Relaxed crystal structures

Zn2GaPN4 (I-4), relaxed in HSE06:
{"group": "I-4", "cell": {"a": 4.479, "c": 8.474}, "sites": [["Zn", "2a", 0, 0, 0], ["Zn", "2c", 0, 0.5, 0.25], ["Ga", "2b", 0, 0, 0.5], ["P", "2d", 0, 0.5, 0.75], ["N", "8g", 0.2034, 0.7213, 0.6365]]}

LiGaSi2N4 (I-4), relaxed in HSE06:
{"group": "I-4", "cell": {"a": 4.365, "c": 8.231}, "sites": [["Si", "2a", 0, 0, 0], ["Si", "2c", 0, 0.5, 0.25], ["Ga", "2b", 0, 0, 0.5], ["Li", "2d", 0, 0.5, 0.75], ["N", "8g", 0.2967, 0.7561, 0.6226]]}

CaLaGaSiN4 (I-4), relaxed in HSE06:
{"group": "I-4", "cell": {"a": 5.465, "c": 7.028}, "sites": [["Si", "2a", 0, 0, 0], ["Ga", "2c", 0, 0.5, 0.25], ["La", "2b", 0, 0, 0.5], ["Ca", "2d", 0, 0.5, 0.75], ["N", "8g", 0.3356, 0.7261, 0.6256]]}

LiGa2PN4 (I-4), relaxed in HSE06:
{"group": "I-4", "cell": {"a": 4.29, "c": 8.802}, "sites": [["Ga", "2a", 0, 0, 0], ["Ga", "2c", 0, 0.5, 0.25], ["Li", "2b", 0, 0, 0.5], ["P", "2d", 0, 0.5, 0.75], ["N", "8g", 0.2273, 0.7129, 0.639]]}

LiGaGe2N4 (I-4), relaxed in HSE06:
{"group": "I-4", "cell": {"a": 4.473, "c": 8.702}, "sites": [["Ge", "2a", 0, 0, 0], ["Ge", "2c", 0, 0.5, 0.25], ["Ga", "2b", 0, 0, 0.5], ["Li", "2d", 0, 0.5, 0.75], ["N", "8g", 0.2746, 0.7578, 0.622]]}

NaGaSi2N4 (I-4), relaxed in HSE06:
{"group": "I-4", "cell": {"a": 4.556, "c": 8.136}, "sites": [["Si", "2a", 0, 0, 0], ["Si", "2c", 0, 0.5, 0.25], ["Ga", "2b", 0, 0, 0.5], ["Na", "2d", 0, 0.5, 0.75], ["N", "8g", 0.3146, 0.7698, 0.6151]]}

SrCaGaPN4 (I-4), relaxed in HSE06:
{"group": "I-4", "cell": {"a": 5.422, "c": 7.01}, "sites": [["P", "2a", 0, 0, 0], ["Ga", "2c", 0, 0.5, 0.25], ["Sr", "2b", 0, 0, 0.5], ["Ca", "2d", 0, 0.5, 0.75], ["N", "8g", 0.3528, 0.7145, 0.625]]}

Be2GaPN4 (I-4), relaxed in HSE06:
{"group": "I-4", "cell": {"a": 4.087, "c": 8.184}, "sites": [["Be", "2a", 0, 0, 0], ["Be", "2c", 0, 0.5, 0.25], ["Ga", "2b", 0, 0, 0.5], ["P", "2d", 0, 0.5, 0.75], ["N", "8g", 0.2523, 0.7191, 0.6355]]}

InGaAl2N4 (I-4), relaxed in HSE06:
{"group": "I-4", "cell": {"a": 4.559, "c": 9.033}, "sites": [["Al", "2a", 0, 0, 0], ["Al", "2c", 0, 0.5, 0.25], ["Ga", "2b", 0, 0, 0.5], ["In", "2d", 0, 0.5, 0.75], ["N", "8g", 0.2794, 0.7666, 0.6179]]}

LiGaTi2N4 (I-4), relaxed in HSE06:
{"group": "I-4", "cell": {"a": 4.549, "c": 9.029}, "sites": [["Ti", "2a", 0, 0, 0], ["Ti", "2c", 0, 0.5, 0.25], ["Ga", "2b", 0, 0, 0.5], ["Li", "2d", 0, 0.5, 0.75], ["N", "8g", 0.2713, 0.7625, 0.6193]]}

LiTi2N3 (Cmcm), relaxed in HSE06:
{"group": "Cmcm", "cell": {"a": 10.321, "b": 6.231, "c": 4.114}, "sites": [["Li", "4c", 0, 0.1475, 0.25], ["Ti", "8g", 0.1617, 0.6706, 0.25], ["N", "4c", 0, 0.7992, 0.25], ["N", "8g", 0.1831, 0.3529, 0.25]]}
